Relaxed crystal structures

Ba2MnUO6 (Fm-3m), relaxed in r2SCAN:
{"group": "Fm-3m", "cell": {"a": 8.457}, "sites": [["Ba", "8c", 0.25, 0.25, 0.25], ["Mn", "4a", 0, 0, 0], ["U", "4b", 0.5, 0.5, 0.5], ["O", "24e", 0.2529, 0, 0]]}

K2UTcO6 (Fm-3m), relaxed in r2SCAN+U:
{"group": "Fm-3m", "cell": {"a": 8.193}, "sites": [["K", "8c", 0.25, 0.25, 0.25], ["Tc", "4a", 0, 0, 0], ["U", "4b", 0.5, 0.5, 0.5], ["O", "24e", 0.2448, 0, 0]]}

LiURuO6 (P-31c), relaxed in r2SCAN:
{"group": "P-31c", "cell": {"a": 5.038, "c": 9.309}, "sites": [["U", "2b", 0, 0, 0], ["Li", "2c", "1/3", "2/3", 0.25], ["Ru", "2d", "2/3", "1/3", 0.25], ["O", "12i", 0.3477, 0.0228, 0.1307]]}

NaUOsO6 (Cm), relaxed in r2SCAN:
{"group": "Cm", "cell": {"a": 9.57, "b": 5.644, "c": 5.553, "beta": 125.19}, "sites": [["Na", "2a", 0, 0, 0], ["U", "2a", 0.2508, 0, 0.7358], ["Os", "2a", 0.7509, 0, 0.2358], ["O", "2a", 0.51, 0, 0.9199], ["O", "2a", 0.9913, 0, 0.5642], ["O", "4b", 0.2091, 0.2543, 0.4287], ["O", "4b", 0.2932, 0.2634, 0.0327]]}

LiUOsO6 (R3), relaxed in r2SCAN:
{"group": "R3", "cell": {"a": 5.307, "c": 13.732}, "sites": [["Os", "3a", 0, 0, 0], ["U", "3a", 0, 0, 0.5014], ["Li", "3a", 0, 0, 0.2145], ["O", "9b", 0.2594, 0.3115, 0.086], ["O", "9b", 0.7136, 0.6851, 0.9199]]}

NaUOsO6 (P-31c), relaxed in r2SCAN:
{"group": "P-31c", "cell": {"a": 5.282, "c": 9.241}, "sites": [["U", "2b", 0, 0, 0], ["Na", "2c", "1/3", "2/3", 0.25], ["Os", "2d", "2/3", "1/3", 0.25], ["O", "12i", 0.3533, 0.0526, 0.1267]]}

K2UReO6 (Fm-3m), relaxed in r2SCAN:
{"group": "Fm-3m", "cell": {"a": 8.228}, "sites": [["K", "8c", 0.25, 0.25, 0.25], ["Re", "4a", 0, 0, 0], ["U", "4b", 0.5, 0.5, 0.5], ["O", "24e", 0.2372, 0, 0]]}

Na2UTcO6 (P21/c), relaxed in r2SCAN:
{"group": "P2_1/n", "cell": {"a": 5.554, "b": 5.658, "c": 7.929, "beta": 90.22}, "sites": [["Na", "4e", 0.9915, 0.0359, 0.2502], ["Tc", "2b", 0.5, 0, 0], ["U", "2c", 0, 0.5, 0], ["O", "4e", 0.0849, 0.4766, 0.2557], ["O", "4e", 0.7002, 0.287, 0.0442], ["O", "4e", 0.7115, 0.2973, 0.4562]]}

K2UTcO6 (P4/mmm), relaxed in r2SCAN:
{"group": "P4/mmm", "cell": {"a": 4.123, "c": 8.162}, "sites": [["U", "1a", 0, 0, 0], ["Tc", "1b", 0, 0, 0.5], ["K", "2h", 0.5, 0.5, 0.2804], ["O", "2f", 0, 0.5, 0], ["O", "2e", 0, 0.5, 0.5], ["O", "2g", 0, 0, 0.2504]]}

K2UTcO6 (P-6m2), relaxed in r2SCAN:
{"group": "P-6m2", "cell": {"a": 5.921, "c": 10.136}, "sites": [["K", "1c", "1/3", "2/3", 0], ["K", "1f", "2/3", "1/3", 0.5], ["K", "2g", 0, 0, 0.1916], ["Tc", "2i", "2/3", "1/3", 0.1229], ["U", "2h", "1/3", "2/3", 0.3459], ["O", "3j", 0.8159, 0.1841, 0], ["O", "3k", 0.1904, 0.8096, 0.5], ["O", "6n", 0.5038, 0.4962, 0.2401]]}
